Relaxed crystal structures

CsHPO3F (P-1), relaxed in r2SCAN:
{"group": "P-1", "cell": {"a": 5.459, "b": 5.911, "c": 7.741, "alpha": 110.2, "beta": 102.01, "gamma": 91.68}, "sites": [["Cs", "2i", 0.0967, 0.363, 0.2315], ["H", "2i", 0.4639, 0.8144, 0.5364], ["P", "2i", 0.3388, 0.1341, 0.7333], ["O", "2i", 0.1153, 0.1694, 0.8163], ["O", "2i", 0.36, 0.8561, 0.6368], ["O", "2i", 0.3828, 0.2736, 0.6108], ["F", "2i", 0.4198, 0.7862, 0.0941]]}

LiTeO2Br (P21/m), relaxed in r2SCAN:
{"group": "P2_1/m", "cell": {"a": 6.14, "b": 4.004, "c": 7.126, "beta": 93.55}, "sites": [["Li", "2e", 0.0999, 0.25, 0.3979], ["Te", "2e", 0.1785, 0.25, 0.8833], ["Br", "2e", 0.5006, 0.25, 0.2826], ["O", "2e", 0.0113, 0.25, 0.6586], ["O", "2e", 0.9356, 0.25, 0.0725]]}

RbCO2F (P21/m), relaxed in r2SCAN:
{"group": "P2_1/m", "cell": {"a": 4.685, "b": 5.721, "c": 7.102, "beta": 107.21}, "sites": [["Rb", "2e", 0.0917, 0.25, 0.2752], ["C", "2e", 0.4809, 0.25, 0.7356], ["O", "4f", 0.385, 0.052, 0.6967], ["F", "2e", 0.7972, 0.25, 0.8559]]}

RbCO2F (Pnma), relaxed in r2SCAN:
{"group": "Pnma", "cell": {"a": 6.555, "b": 5.778, "c": 9.42}, "sites": [["Rb", "4c", 0.766, 0.25, 0.4116], ["C", "4c", 0.9151, 0.25, 0.7425], ["F", "4c", 0.9066, 0.25, 0.8982], ["O", "8d", 0.9163, 0.4458, 0.6938]]}

RbCO2F (P21/c), relaxed in r2SCAN:
{"group": "P2_1/c", "cell": {"a": 5.775, "b": 9.188, "c": 6.615, "beta": 94.54}, "sites": [["Rb", "4e", 0.238, 0.4158, 0.7748], ["C", "4e", 0.2689, 0.757, 0.9202], ["F", "4e", 0.2737, 0.9147, 0.8983], ["O", "4e", 0.4544, 0.7007, 0.8881], ["O", "4e", 0.0797, 0.7128, 0.9639]]}

Cs2Ba(SeO3)2 (R-3m), relaxed in r2SCAN:
{"group": "R-3m", "cell": {"a": 6.198, "c": 21.662}, "sites": [["Cs", "6c", 0, 0, 0.199], ["Ba", "3a", 0, 0, 0], ["Se", "6c", 0, 0, 0.3835], ["O", "18h", 0.1445, 0.8555, 0.5848]]}

Ca6Si6O17(OH)2 (P-1), relaxed in r2SCAN:
{"group": "P-1", "cell": {"a": 7.036, "b": 7.362, "c": 8.705, "alpha": 102.19, "beta": 90.49, "gamma": 90.06}, "sites": [["Ca", "1a", 0, 0, 0], ["Ca", "1c", 0, 0.5, 0], ["Ca", "2i", 0.1539, 0.343, 0.3583], ["Ca", "2i", 0.1565, 0.8387, 0.3661], ["H", "2i", 0.3606, 0.5497, 0.1878], ["Si", "2i", 0.2678, 0.2174, 0.7111], ["Si", "2i", 0.2691, 0.6377, 0.712], ["Si", "2i", 0.4452, 0.0451, 0.1825], ["O", "1d", 0.5, 0, 0], ["O", "2i", 0.1165, 0.7132, 0.8466], ["O", "2i", 0.117, 0.2094, 0.8467], ["O", "2i", 0.1681, 0.1394, 0.5421], ["O", "2i", 0.1693, 0.6327, 0.5434], ["O", "2i", 0.2209, 0.0495, 0.2036], ["O", "2i", 0.2245, 0.5526, 0.2007], ["O", "2i", 0.3441, 0.43, 0.7212], ["O", "2i", 0.4702, 0.11, 0.7277], ["O", "2i", 0.4717, 0.7531, 0.7294]]}
